Relaxed surfaces of CaSnGeO5 (P-1)

Miller indices refer to the conventional cell with roughly a = 5.6 Å, b = 5.8 Å, c = 7.3 Å, alpha = 106.2°, beta = 101.8°, gamma = 106.2°. A slab's termination, or an adsorbate's site, needn't be the most stable one. Unless it was free, the lattice is the bulk crystal's, which may come from another functional.

A (110) slab (8 Ca, 8 Ge, 40 O and 8 Sn atoms), relaxed in r2SCAN:
64
Lattice="7.2604 0 0 0.3677 9.0985 0 0 0 26.5356" pbc="T T F"
O 7.291 8.601 7.581
O 3.041 0.741 7.701
O 2.08 6.438 7.924
O 5.641 2.466 8.116
O 0.761 3.758 8.223
O 4.386 5.218 8.263
Ca 0.752 1.325 8.361
Ge 0.713 7.399 8.559
Ca 4.056 7.686 8.584
Ge 4.169 1.627 8.659
Sn 6.134 4.347 8.717
Sn 2.495 4.645 8.743
O 6.81 6.232 9.237
O 3.177 2.87 9.493
O 4.779 0.36 9.727
O 1.696 8.293 9.781
O 5.963 4.047 10.695
O 2.106 5.142 10.681
O 0.465 1.77 10.849
O 4.342 7.058 11.002
Ge 6.559 2.751 11.729
Ca 7.008 5.956 11.651
O 6.79 8.199 11.698
Sn 1.34 9.008 11.678
Sn 4.968 8.973 11.685
O 2.789 0.679 11.784
Ca 2.737 2.928 11.828
Ge 3.091 6.135 11.796
O 5.218 1.807 12.339
O 1.881 7.157 12.552
O 3.737 4.893 12.836
O 0.274 3.685 12.872
O 0.574 0.586 13.664
O 4.739 8.476 13.699
O 6.594 6.212 13.983
O 2.889 2.463 14.197
Ca 5.37 1.343 14.708
Ge 5.384 7.234 14.739
Ge 1.549 1.52 14.806
O 5.319 3.591 14.752
O 1.685 5.169 14.838
Sn 3.508 4.396 14.851
Sn 7.136 4.361 14.858
Ca 1.467 7.413 14.885
O 4.134 6.311 15.534
O 0.382 2.5 15.686
O 2.145 0.223 15.841
O 6.369 8.227 15.855
O 3.329 3.91 16.809
O 6.779 5.076 16.755
O 4.93 1.4 17.042
O 1.666 7.136 17.299
Sn 5.98 8.724 17.792
Sn 2.341 9.021 17.819
Ge 3.938 2.643 17.877
Ca 4.419 5.683 17.952
Ge 0.502 5.969 17.976
Ca 7.356 2.945 18.174
O 0.086 0.513 18.312
O 4.09 8.151 18.273
O 2.467 1.804 18.419
O 6.395 6.931 18.611
O 5.067 3.529 18.834
O 1.184 4.768 18.954
